Computed properties of Fr2AgGaF6 (Fm-3m)

The starting structure is a guess, made by putting other elements into another crystal's structure, with its cell estimated from like compounds, by learned potentials and a fit to DFT's volumes.

Method
Structure relaxed by HSE06 in our DFT code. Relaxed separately: r2SCAN (our DFT code), the machine-learned potential PET-MAD-S 1.6 and r2SCAN+D3(BJ)-ATM (our DFT code).

Computing times, on virtual CPUs of a shared AMD EPYC server
Method | k-points | One run
HSE06 (our DFT code) | 5×5×5 | 36 s on 4 CPUs
r2SCAN (our DFT code) | 5×5×5 | 23 s on 1 CPU
r2SCAN+D3(BJ)-ATM (our DFT code) | 5×5×5 | 12 s on 1 CPU
mTASK (VASP) | 5×5×5 | not given
HSE03 (our DFT code) | 3×3×3 | 49 s on 1 CPU
HSE06+BSE (VASP) | 6×6×6 | not given
PET-MAD-S 1.6 | n/a | under 1 s on 1 CPU
One run is the wall time to compute the 10-atom cell from scratch, at fixed geometry with those k-points, plus any analysis of its bands, orbitals and charges, which differs between methods. Semilocal runs correct the energies, forces and stresses of HSE03 (our DFT code) for a coarse k-mesh, and a single run's time leaves them out. The time of a method with +BSE in its name includes its semilocal bands and screening, but not the run whose gap it borrows.

Structure
data_Fr2AgGaF6
_symmetry_space_group_name_H-M 'Fm-3m'
_symmetry_Int_Tables_number 225
_cell_length_a 9
_cell_length_b 9
_cell_length_c 9
_cell_angle_alpha 90
_cell_angle_beta 90
_cell_angle_gamma 90
loop_
_atom_site_label
_atom_site_fract_x
_atom_site_fract_y
_atom_site_fract_z
F1 0 0 0.2868
Ga1 0 0 0.5
Ag1 0 0 0
Fr1 0.25 0.25 0.25

Ga has 6 F at 1.92 Å; Ag has 6 F at 2.58 Å.

Properties
Property | HSE06 | r2SCAN | PET-MAD-S 1.6 | r2SCAN+D3(BJ)-ATM
Band gap (eV) | 4.84 | 3.35 | n/a | 3.34
Formation energy (eV/atom) | −2.517 | −2.654 | −2.679 | −2.675
Volume per atom (Å³) | 18.22 | 17.64 | 18.18 | 17.45
Mean static permittivity | n/a | n/a | n/a | 8.0
Harmonic-mean electron mass (m_e) | n/a | 0.421 | n/a | 0.417
Long-wavelength refractive index | n/a | n/a | n/a | 1.63

In HSE06 the gap is direct. Excitons were added by the Bethe-Salpeter equation (HSE06+BSE, in VASP), on r2SCAN bands moved rigidly to the gap of HSE06. In tests, such excitons' binding energies lay 10 to 90% above those of published calculations. The ions are held still. In a polar crystal their screening weakens the real binding, at times severalfold if it is well under 1 eV. The equation's k-mesh and limited bands can put its refractive index 5% off, or 10% near the absorption edge. HSE06's gap is often 1 to 3 eV too narrow in a wide-gap crystal, and about 1 eV in a thin film, which puts the excitons too low by as much, and an index up to 15% too high. In HSE06+BSE, the lowest direct exciton's binding energy is 2.22 eV and the mean refractive index at 589 nm is 1.62. The binding energy counts from the smallest direct gap, and that exciton is dark or weak.

Stability
At 0 K, HSE06 finds no imaginary vibration at the zone centre, though PET-MAD-S 1.6 finds it unstable, with imaginary vibration at the zone centre (down to 39i cm⁻¹).